Relaxed point defects in Gd4Cr4SiO20 (C2/m)

Each is one defect in a periodic cell, named by the atoms that it adds and removes. Nearby atoms may have rearranged, and its site needn't be the most stable one. Unless it was free, the lattice is the bulk crystal's, which may come from another functional.

One interstitial Cu atom (Cr8CuGd8O40Si2, net moment 1 μB), relaxed in r2SCAN with the lattice free:
59
Lattice="-0.0298 7.1516 -0.076 -9.925 -10.6856 0.1012 20.7 31.9745 10.8996" pbc="T T T"
O -1.448 3.556 -0.038
O -8.561 -7.189 0.078
O -1.796 0.009 0.11
Gd -5.663 -3.62 0.304
O -6.218 -1.318 0.448
O -6.16 -5.924 0.57
Si -7.165 -0.04 0.829
Cr 1.285 7.049 1.4
O 0.42 8.378 1.695
Gd -0.14 3.484 1.807
O 0.433 5.742 1.805
O -3.939 -0.057 2.171
O 2.744 7.095 2.228
O -4.48 3.557 2.257
O 2.202 10.636 2.278
O -2.129 2.253 2.718
O -2.1 4.792 2.737
Cr -3.021 3.532 3.083
Cr 5.507 10.651 3.599
O 4.495 9.357 3.915
O 4.497 11.956 3.888
O 0.11 10.642 4.146
Gd 3.997 14.235 4.058
O -0.286 7.094 4.548
Gd 2.482 10.663 4.474
O 6.733 17.803 4.534
O 6.367 14.217 4.587
O 2.078 12.948 4.831
O 2.102 8.389 4.899
Cr 1.122 7.094 5.311
Cr 9.57 21.365 5.66
O 8.59 15.521 6.119
O 8.579 20.066 6.102
O 3.956 10.666 6.415
O 4.334 14.279 6.392
O 11.006 21.394 6.404
Gd 8.178 17.792 6.474
O 10.588 17.785 6.811
Gd 6.722 14.235 6.906
O 6.144 16.512 7.147
O 6.176 19.108 7.102
Cr 5.144 17.826 7.392
Cr 13.727 24.933 7.885
O 12.77 23.622 8.178
O 12.823 26.194 8.284
O 8.495 17.662 8.667
O 7.998 21.424 8.734
O 15.167 24.877 8.721
O 14.434 28.569 8.814
O 10.215 19.943 9.188
Gd 10.797 24.897 9.167
Cu 12.554 22.094 9.261
O 10.53 22.552 9.271
Cr 9.443 21.315 9.576
Si 17.858 28.381 10.115
O 16.896 29.659 10.437
O 16.858 34.27 10.407
Gd 16.409 31.955 10.704
O 12.54 28.267 10.809
